Relaxed structures from a DFT study of the reaction RuO3* → RuO2* + O* on Ru(0001) precovered with 3.9 C per nm²

They can include metastable forms and reference structures, such as a clean host or a free molecule. Learned potentials proposed many of the starting structures, and made any amorphous part.

A slab (C4Ru64), relaxed in rev-vdW-DF2 with the first 32 atoms held:
68
Lattice="10.8425 0 0 -5.4212 9.3898 0 0 0 22.5" pbc="T T F"
Ru 0 1.565 6
Ru 2.711 1.565 6
Ru 5.421 1.565 6
Ru 8.132 1.565 6
Ru -1.355 3.912 6
Ru 1.355 3.912 6
Ru 4.066 3.912 6
Ru 6.777 3.912 6
Ru -2.711 6.26 6
Ru 0 6.26 6
Ru 2.711 6.26 6
Ru 5.421 6.26 6
Ru -4.066 8.607 6
Ru -1.355 8.607 6
Ru 1.355 8.607 6
Ru 4.066 8.607 6
Ru 1.355 0.783 8.138
Ru 4.066 0.783 8.138
Ru 6.777 0.783 8.138
Ru 9.487 0.783 8.138
Ru 0 3.13 8.138
Ru 2.711 3.13 8.138
Ru 5.421 3.13 8.138
Ru 8.132 3.13 8.138
Ru -1.355 5.477 8.138
Ru 1.355 5.477 8.138
Ru 4.066 5.477 8.138
Ru 6.777 5.477 8.138
Ru -2.711 7.825 8.138
Ru 0 7.825 8.138
Ru 2.711 7.825 8.138
Ru 5.421 7.825 8.138
Ru 2.71 1.566 10.248
Ru -1.356 3.913 10.248
Ru 5.42 6.261 10.248
Ru 1.355 8.608 10.248
Ru 0.01 1.566 10.284
Ru 5.426 1.556 10.284
Ru 8.133 1.564 10.283
Ru 1.36 3.904 10.283
Ru 4.067 3.912 10.283
Ru 6.786 3.913 10.284
Ru -2.706 6.251 10.283
Ru 0.001 6.259 10.283
Ru 2.72 6.26 10.283
Ru -4.065 8.606 10.283
Ru -1.346 8.608 10.283
Ru 4.07 8.599 10.284
Ru 9.533 0.756 12.328
Ru 5.467 3.104 12.328
Ru 1.402 5.451 12.328
Ru -2.664 7.798 12.328
Ru 1.291 0.749 12.404
Ru 4.109 0.757 12.394
Ru 6.774 0.855 12.404
Ru 0.044 3.105 12.394
Ru 8.068 3.096 12.404
Ru 2.708 3.202 12.404
Ru 4.002 5.444 12.404
Ru -1.358 5.549 12.404
Ru 6.82 5.453 12.394
Ru -0.064 7.791 12.404
Ru 2.754 7.8 12.394
Ru 5.418 7.898 12.404
C 2.711 1.564 13.425
C -1.355 3.912 13.426
C 5.421 6.26 13.425
C 1.355 8.607 13.425
